Relaxed crystal structures

LiPrO2 (P4/mmm), relaxed in r2SCAN:
{"group": "P4/mmm", "cell": {"a": 3.952, "c": 3.211}, "sites": [["Li", "1a", 0, 0, 0], ["Pr", "1d", 0.5, 0.5, 0.5], ["O", "2f", 0, 0.5, 0]]}

Pr4Lu2O9 (C2/m), relaxed in r2SCAN:
{"group": "C2/m", "cell": {"a": 14.599, "b": 3.583, "c": 8.938, "beta": 101.93}, "sites": [["Pr", "4i", 0.6334, 0, 0.4884], ["Pr", "4i", 0.6873, 0, 0.1335], ["Lu", "4i", 0.9705, 0, 0.1819], ["O", "4i", 0.1207, 0, 0.2752], ["O", "4i", 0.8299, 0, 0.0432], ["O", "4i", 0.7865, 0, 0.3816], ["O", "4i", 0.4676, 0, 0.3277], ["O", "2b", 0, 0.5, 0]]}

Pr2ZnO4 (C2/m), relaxed in r2SCAN:
{"group": "C2/m", "cell": {"a": 13.971, "b": 3.634, "c": 8.966, "beta": 106.7}, "sites": [["Pr", "4i", 0.6292, 0, 0.4763], ["Pr", "4i", 0.6838, 0, 0.1266], ["Zn", "4i", 0.9564, 0, 0.2263], ["O", "4i", 0.1029, 0, 0.2478], ["O", "4i", 0.8364, 0, 0.0508], ["O", "4i", 0.7831, 0, 0.3848], ["O", "4i", 0.456, 0, 0.3288]]}

PrScO3 (Cmcm), relaxed in r2SCAN:
{"group": "Cmcm", "cell": {"a": 3.255, "b": 10.437, "c": 7.613}, "sites": [["Pr", "4c", 0, 0.2584, 0.25], ["Sc", "4a", 0, 0, 0], ["O", "4c", 0, 0.923, 0.25], ["O", "8f", 0, 0.633, 0.0557]]}

PrLuO3 (Cmcm), relaxed in r2SCAN:
{"group": "Cmcm", "cell": {"a": 3.336, "b": 10.829, "c": 7.798}, "sites": [["Pr", "4c", 0, 0.2573, 0.25], ["Lu", "4a", 0, 0, 0], ["O", "4c", 0, 0.9105, 0.25], ["O", "8f", 0, 0.6361, 0.0609]]}
